Relaxed structures: Fm-3m Pt(111) on F-43m GaSb(111)A

9 cells of Pt(111) on 4 of GaSb(111)A, with [01-1] along [10-1]; the film is strained by +3.5% and +3.5% in the plane and −4.1% along its normal. The learned potential PET-MAD placed the film on the substrate, for up to three pairs of terminations. DFT then relaxed up to 6 Å on each side of the interface, with the rest of the substrate held and the rest of the film rigid, and the same atoms of each slab alone.

The interface (28 Ga, 54 Pt and 28 Sb atoms), relaxed in r2SCAN+rVV10:
110
Lattice="8.6404 0 0 -4.3202 7.4828 0 0 0 50.4" pbc="T T F"
Ga 6.496 1.234 7.485
Sb -2.151 6.231 8.601
Sb -0.083 2.436 8.867
Sb 4.427 2.434 8.862
Sb 2.173 6.338 8.867
Ga 2.172 3.735 9.442
Ga -2.151 3.876 9.789
Ga -4.188 7.411 9.79
Ga -0.111 7.408 9.787
Sb 2.162 3.74 12.255
Sb -2.159 3.747 12.429
Sb -4.312 7.479 12.428
Sb -0.005 7.479 12.427
Ga 2.16 1.247 13.263
Ga 6.48 1.247 13.263
Ga 0 4.989 13.263
Ga 4.32 4.989 13.263
Sb 2.16 1.247 15.908
Sb 6.48 1.247 15.908
Sb 0 4.989 15.908
Sb 4.32 4.989 15.908
Ga 0 2.494 16.79
Ga 4.32 2.494 16.79
Ga -2.16 6.236 16.79
Ga 2.16 6.236 16.79
Sb 0 2.494 19.436
Sb 4.32 2.494 19.436
Sb -2.16 6.236 19.436
Sb 2.16 6.236 19.436
Ga 0 0 20.317
Ga 4.32 0 20.317
Ga -2.16 3.741 20.317
Ga 2.16 3.741 20.317
Sb 0 0 22.963
Sb 4.32 0 22.963
Sb -2.16 3.741 22.963
Sb 2.16 3.741 22.963
Ga 2.16 1.247 23.845
Ga 6.48 1.247 23.845
Ga 0 4.989 23.845
Ga 4.32 4.989 23.845
Sb 2.1 1.172 26.527
Sb 6.649 1.245 26.455
Sb -0.021 5.02 26.473
Sb 4.464 4.973 26.524
Ga 4.34 2.401 27.173
Ga 2.223 6.178 27.226
Ga 0.08 2.612 27.592
Ga -2.052 6.203 27.794
Sb 5.643 1.728 29.575
Sb 2.871 3.219 29.927
Sb 1.243 6.149 29.913
Sb 8.502 0.016 29.996
Ga -0.327 3.129 30.047
Ga -2.759 4.792 30.043
Ga -1.397 7.408 30.07
Pt 1.287 4.131 31.883
Pt 4.274 4.144 31.934
Pt 2.749 1.58 31.96
Pt -2.961 6.564 31.976
Pt 2.764 6.615 32.016
Pt -0.11 1.629 32.055
Pt 5.584 1.633 32.146
Pt -1.507 4.088 32.072
Pt -0.144 6.599 32.131
Pt 2.748 4.931 34.242
Pt 7.093 2.44 34.313
Pt 1.318 2.468 34.253
Pt 4.146 2.477 34.301
Pt -0.086 4.92 34.309
Pt 5.626 4.922 34.257
Pt 1.333 7.428 34.317
Pt 4.193 7.414 34.271
Pt -1.586 7.452 34.277
Pt 1.32 0.784 36.442
Pt 4.203 5.759 36.445
Pt 4.188 0.779 36.458
Pt 7.088 0.779 36.47
Pt -0.111 3.272 36.469
Pt 2.745 3.287 36.468
Pt 5.636 3.28 36.462
Pt -1.565 5.768 36.452
Pt 1.334 5.767 36.471
Pt -0.133 1.621 38.611
Pt 2.747 1.621 38.611
Pt 5.627 1.621 38.611
Pt -1.573 4.115 38.611
Pt 1.307 4.115 38.611
Pt 4.187 4.115 38.611
Pt -3.013 6.61 38.611
Pt -0.133 6.61 38.611
Pt 2.747 6.61 38.611
Pt 1.306 2.455 40.766
Pt 4.186 2.455 40.766
Pt 7.066 2.455 40.766
Pt -0.134 4.949 40.766
Pt 2.746 4.949 40.766
Pt 5.626 4.949 40.766
Pt -1.574 7.443 40.766
Pt 1.306 7.443 40.766
Pt 4.186 7.443 40.766
Pt 1.305 0.796 42.955
Pt 4.185 0.796 42.955
Pt 7.065 0.796 42.955
Pt -0.136 3.29 42.955
Pt 2.745 3.29 42.955
Pt 5.625 3.29 42.955
Pt -1.576 5.784 42.955
Pt 1.305 5.784 42.955
Pt 4.185 5.784 42.955

The slab of F-43m GaSb(111)A alone (28 Ga and 28 Sb atoms), relaxed in r2SCAN+rVV10:
56
Lattice="8.6404 0 0 -4.3202 7.4828 0 0 0 35.84" pbc="T T F"
Ga 6.496 1.234 6.592
Sb -2.151 6.231 7.708
Sb -0.083 2.436 7.974
Sb 4.427 2.434 7.969
Sb 2.173 6.338 7.974
Ga 2.172 3.735 8.549
Ga -2.151 3.876 8.896
Ga -4.188 7.411 8.896
Ga -0.111 7.408 8.894
Sb 2.162 3.74 11.363
Sb -2.159 3.747 11.536
Sb -4.312 7.479 11.535
Sb -0.005 7.479 11.534
Ga 2.16 1.247 12.37
Ga 6.48 1.247 12.37
Ga 0 4.989 12.37
Ga 4.32 4.989 12.37
Sb 2.16 1.247 15.015
Sb 6.48 1.247 15.015
Sb 0 4.989 15.015
Sb 4.32 4.989 15.015
Ga 0 2.494 15.897
Ga 4.32 2.494 15.897
Ga -2.16 6.236 15.897
Ga 2.16 6.236 15.897
Sb 0 2.494 18.543
Sb 4.32 2.494 18.543
Sb -2.16 6.236 18.543
Sb 2.16 6.236 18.543
Ga 0 0 19.424
Ga 4.32 0 19.424
Ga -2.16 3.741 19.424
Ga 2.16 3.741 19.424
Sb 0 0 22.07
Sb 4.32 0 22.07
Sb -2.16 3.741 22.07
Sb 2.16 3.741 22.07
Ga 2.16 1.247 22.952
Ga 6.48 1.247 22.952
Ga 0 4.989 22.952
Ga 4.32 4.989 22.952
Sb 2.14 1.25 25.588
Sb 6.485 1.243 25.59
Sb -0.019 4.998 25.619
Sb 4.307 5.004 25.588
Ga 4.314 2.497 26.436
Ga -0.009 2.498 26.528
Ga 2.152 6.24 26.528
Ga -2.189 6.251 26.538
Sb 4.343 2.479 29.129
Sb 0.009 2.186 29.211
Ga 2.021 3.818 29.225
Ga -1.997 3.878 29.228
Sb -2.535 6.449 29.219
Sb 2.429 6.378 29.211
Ga -0.039 7.269 29.227

The strained slab of Fm-3m Pt(111) alone (54 Pt atoms), relaxed in r2SCAN+rVV10:
54
Lattice="8.6404 0 0 -4.3202 7.4828 0 0 0 24" pbc="T T F"
Pt -0.105 1.609 6.6
Pt 2.775 1.609 6.6
Pt 5.655 1.609 6.6
Pt -1.545 4.104 6.6
Pt 1.335 4.104 6.6
Pt 4.215 4.104 6.6
Pt -2.986 6.598 6.6
Pt -0.105 6.598 6.6
Pt 2.775 6.598 6.6
Pt 1.347 2.432 8.796
Pt 4.227 2.432 8.796
Pt 7.107 2.432 8.796
Pt -0.094 4.926 8.796
Pt 2.787 4.926 8.796
Pt 5.667 4.926 8.796
Pt -1.534 7.42 8.796
Pt 1.347 7.42 8.796
Pt 4.227 7.42 8.796
Pt 1.346 0.768 10.933
Pt 4.226 0.768 10.933
Pt 7.106 0.768 10.933
Pt -0.095 3.262 10.933
Pt 2.786 3.262 10.933
Pt 5.666 3.262 10.933
Pt -1.535 5.756 10.933
Pt 1.346 5.756 10.933
Pt 4.226 5.756 10.933
Pt -0.108 1.607 13.08
Pt 2.773 1.607 13.08
Pt 5.653 1.607 13.08
Pt -1.548 4.101 13.08
Pt 1.332 4.101 13.08
Pt 4.213 4.101 13.08
Pt -2.988 6.595 13.08
Pt -0.108 6.595 13.08
Pt 2.773 6.595 13.08
Pt 1.331 2.44 15.235
Pt 4.212 2.44 15.235
Pt 7.092 2.44 15.235
Pt -0.109 4.934 15.235
Pt 2.772 4.934 15.235
Pt 5.652 4.934 15.235
Pt -1.549 7.429 15.235
Pt 1.331 7.429 15.235
Pt 4.212 7.429 15.235
Pt 1.33 0.781 17.425
Pt 4.21 0.781 17.425
Pt 7.09 0.781 17.425
Pt -0.11 3.276 17.425
Pt 2.77 3.276 17.425
Pt 5.65 3.276 17.425
Pt -1.55 5.77 17.425
Pt 1.33 5.77 17.425
Pt 4.21 5.77 17.425

The interface (28 Ga, 54 Pt and 28 Sb atoms), relaxed in r2SCAN+rVV10:
110
Lattice="8.6404 0 0 -4.3202 7.4828 0 0 0 50.4" pbc="T T F"
Sb 4.328 2.41 7.181
Sb -2.087 6.268 7.186
Sb 2.109 6.266 7.191
Ga 2.681 4.026 8.409
Ga 5.975 4.029 8.409
Ga 4.331 6.895 8.411
Ga 0.008 7.478 8.383
Sb 0.008 0.006 11.003
Sb -2.148 3.733 11.004
Sb 2.162 3.735 11.004
Sb 0.007 7.478 11.03
Ga 2.177 1.242 11.898
Ga 6.477 1.24 11.897
Ga 0.006 4.994 11.897
Ga 4.328 4.988 11.913
Sb 2.16 1.247 14.555
Sb 6.48 1.247 14.555
Sb 0 4.989 14.555
Sb 4.32 4.989 14.555
Ga 0 2.494 15.437
Ga 4.32 2.494 15.437
Ga -2.16 6.236 15.437
Ga 2.16 6.236 15.437
Sb 0 2.494 18.083
Sb 4.32 2.494 18.083
Sb -2.16 6.236 18.083
Sb 2.16 6.236 18.083
Ga 0 0 18.965
Ga 4.32 0 18.965
Ga -2.16 3.741 18.965
Ga 2.16 3.741 18.965
Sb 0 0 21.61
Sb 4.32 0 21.61
Sb -2.16 3.741 21.61
Sb 2.16 3.741 21.61
Ga 2.16 1.247 22.492
Ga 6.48 1.247 22.492
Ga 0 4.989 22.492
Ga 4.32 4.989 22.492
Sb 2.16 1.247 25.137
Sb 6.48 1.247 25.137
Sb 0 4.989 25.137
Sb 4.32 4.989 25.137
Ga -0.025 2.48 26.033
Ga 4.34 2.469 26.017
Ga -2.162 6.248 26.1
Ga 2.155 6.251 26.089
Ga 2.249 3.958 27.989
Sb 4.488 2.424 28.696
Sb 0.047 2.48 28.692
Sb -2.259 6.296 28.809
Sb 1.943 6.756 28.78
Ga -2.044 3.817 29.759
Ga 4.305 7.475 30.051
Ga 3.84 0.194 30.284
Sb 2.272 4.205 30.657
Pt -0.584 1.02 32.227
Pt 2.333 1.085 32.233
Pt 5.228 1.07 32.214
Pt -2.031 3.618 32.171
Pt -3.465 6.077 32.194
Pt -0.586 6.051 32.264
Pt 2.305 6.166 32.325
Pt 0.636 3.433 32.4
Pt 3.931 3.487 32.411
Pt 0.858 1.84 34.536
Pt 3.754 1.858 34.534
Pt 6.633 1.928 34.455
Pt -0.622 4.445 34.543
Pt 2.289 4.378 34.476
Pt 5.227 4.455 34.541
Pt -2.027 6.906 34.501
Pt 0.853 6.908 34.522
Pt 3.759 6.885 34.528
Pt 0.863 0.233 36.711
Pt 3.741 0.235 36.698
Pt 6.623 0.257 36.674
Pt -0.579 2.739 36.68
Pt 2.302 2.743 36.676
Pt 5.193 2.737 36.677
Pt -2.014 5.249 36.708
Pt 0.881 5.227 36.681
Pt 3.725 5.219 36.69
Pt -0.6 1.089 38.835
Pt 2.28 1.089 38.835
Pt 5.16 1.089 38.835
Pt -2.04 3.583 38.835
Pt 0.84 3.583 38.835
Pt 3.72 3.583 38.835
Pt -3.48 6.077 38.835
Pt -0.6 6.077 38.835
Pt 2.28 6.077 38.835
Pt 0.839 1.922 40.99
Pt 3.719 1.922 40.99
Pt 6.599 1.922 40.99
Pt -0.601 4.416 40.99
Pt 2.279 4.416 40.99
Pt 5.159 4.416 40.99
Pt -2.041 6.91 40.99
Pt 0.839 6.91 40.99
Pt 3.719 6.91 40.99
Pt 0.837 0.263 43.18
Pt 3.717 0.263 43.18
Pt 6.598 0.263 43.18
Pt -0.603 2.757 43.18
Pt 2.277 2.757 43.18
Pt 5.157 2.757 43.18
Pt -2.043 5.252 43.18
Pt 0.837 5.252 43.18
Pt 3.717 5.252 43.18
